Relaxed surfaces of LaZnPO (R-3m)

Miller indices refer to the conventional cell with roughly a = 4.0 Å, c = 31.6 Å. A slab's termination, or an adsorbate's site, needn't be the most stable one. Unless it was free, the lattice is the bulk crystal's, which may come from another functional.

A (0001) slab (2 La, 2 O, 2 P and 2 Zn atoms), relaxed in r2SCAN:
8
Lattice="4.0293 0 0 -2.0147 3.4895 0 0 0 24.3188" pbc="T T F"
Zn 0 0 8.062
P 0 2.326 8.426
La 2.015 1.163 10.625
O 0 0 11.263
O 2.015 1.163 13.056
La 0 0 13.694
P 0 2.326 15.893
Zn 2.015 1.163 16.257

A (10-14) slab (8 La, 8 O, 8 P and 8 Zn atoms), relaxed in r2SCAN:
32
Lattice="4.0293 0 0 0 11.502 0 0 0 27.022" pbc="T T F"
O 0 2.718 8.035
Zn 0 8.554 8.359
P 2.015 9.758 8.522
La 2.015 3.763 8.618
P 0 6.249 8.757
La 0 0.588 8.904
O 2.015 1.589 9.694
Zn 2.015 7.171 9.682
O 2.015 4.186 10.991
Zn 2.015 9.971 10.962
La 0 5.254 11.801
P 0 11.077 11.795
La 2.015 1.982 12.042
P 2.015 7.691 12.027
O 0 3.056 12.825
Zn 0 8.771 12.819
O 0 5.623 14.197
Zn 0 11.41 14.203
P 2.015 0.987 14.995
La 2.015 6.696 14.98
La 0 3.425 15.221
P 0 9.104 15.227
O 2.015 4.493 16.031
Zn 2.015 10.21 16.06
Zn 2.015 1.508 17.339
O 2.015 7.09 17.328
La 0 8.091 18.118
P 0 2.43 18.264
La 2.015 4.916 18.404
P 2.015 10.423 18.5
Zn 0 0.125 18.663
O 0 5.96 18.987
